Relaxed structures: Ca2Sc2Si2O

In Ca2Sc2Si2O, every Ca atom was replaced by Mg, Sr or Ba. Each began in the structure of Ca2Sc2Si2O, and the atoms and the lattice relaxed within its symmetry.

Ca2Sc2Si2O (I4/mmm), relaxed in PBEsol (VASP):
{"group": "I4/mmm", "cell": {"a": 4.275, "c": 15.282}, "sites": [["Ca", "4e", 0, 0, 0.1714], ["O", "2a", 0, 0, 0], ["Sc", "4c", 0, 0.5, 0], ["Si", "4e", 0, 0, 0.376]]}

Ca2Sc2Si2O (I4/mmm), relaxed in r2SCAN-L (VASP):
{"group": "I4/mmm", "cell": {"a": 4.301, "c": 15.314}, "sites": [["Ca", "4e", 0, 0, 0.172], ["O", "2a", 0, 0, 0], ["Sc", "4c", 0, 0.5, 0], ["Si", "4e", 0, 0, 0.3758]]}

Mg2Sc2Si2O (I4/mmm), relaxed in PBEsol (VASP):
{"group": "I4/mmm", "cell": {"a": 4.18, "c": 14.195}, "sites": [["Mg", "4e", 0, 0, 0.1775], ["O", "2a", 0, 0, 0], ["Sc", "4c", 0, 0.5, 0], ["Si", "4e", 0, 0, 0.3661]]}

Mg2Sc2Si2O (I4/mmm), relaxed in r2SCAN-L (VASP):
{"group": "I4/mmm", "cell": {"a": 4.204, "c": 14.145}, "sites": [["Mg", "4e", 0, 0, 0.1783], ["O", "2a", 0, 0, 0], ["Sc", "4c", 0, 0.5, 0], ["Si", "4e", 0, 0, 0.3658]]}

Sr2Sc2Si2O (I4/mmm), relaxed in PBEsol (VASP):
{"group": "I4/mmm", "cell": {"a": 4.35, "c": 16.132}, "sites": [["O", "2a", 0, 0, 0], ["Sc", "4c", 0, 0.5, 0], ["Si", "4e", 0, 0, 0.3837], ["Sr", "4e", 0, 0, 0.1702]]}

Sr2Sc2Si2O (I4/mmm), relaxed in r2SCAN-L (VASP):
{"group": "I4/mmm", "cell": {"a": 4.382, "c": 16.205}, "sites": [["O", "2a", 0, 0, 0], ["Sc", "4c", 0, 0.5, 0], ["Si", "4e", 0, 0, 0.3836], ["Sr", "4e", 0, 0, 0.1705]]}

Ba2Sc2Si2O (I4/mmm), relaxed in PBEsol (VASP):
{"group": "I4/mmm", "cell": {"a": 4.389, "c": 17.164}, "sites": [["Ba", "4e", 0, 0, 0.1697], ["O", "2a", 0, 0, 0], ["Sc", "4c", 0, 0.5, 0], ["Si", "4e", 0, 0, 0.392]]}

Ba2Sc2Si2O (I4/mmm), relaxed in r2SCAN-L (VASP):
{"group": "I4/mmm", "cell": {"a": 4.435, "c": 17.406}, "sites": [["Ba", "4e", 0, 0, 0.1683], ["O", "2a", 0, 0, 0], ["Sc", "4c", 0, 0.5, 0], ["Si", "4e", 0, 0, 0.3932]]}

Sr2Sc2Si2O (I4/mmm), held on the lattice of Ca2Sc2Si2O, relaxed in r2SCAN (VASP):
{"group": "I4/mmm", "cell": {"a": 4.318, "c": 15.431}, "sites": [["O", "2a", 0, 0, 0], ["Sc", "4c", 0, 0.5, 0], ["Si", "4e", 0, 0, 0.3806], ["Sr", "4e", 0, 0, 0.1735]]}

Sr2Sc2Si2O (I4/mmm), held on the lattice of Ca2Sc2Si2O, relaxed in PBEsol (VASP):
{"group": "I4/mmm", "cell": {"a": 4.272, "c": 15.305}, "sites": [["O", "2a", 0, 0, 0], ["Sc", "4c", 0, 0.5, 0], ["Si", "4e", 0, 0, 0.3805], ["Sr", "4e", 0, 0, 0.1735]]}

Sr2Sc2Si2O (I4/mmm), held on the lattice of Ca2Sc2Si2O, relaxed in r2SCAN-L (VASP):
{"group": "I4/mmm", "cell": {"a": 4.3, "c": 15.328}, "sites": [["O", "2a", 0, 0, 0], ["Sc", "4c", 0, 0.5, 0], ["Si", "4e", 0, 0, 0.3803], ["Sr", "4e", 0, 0, 0.1738]]}
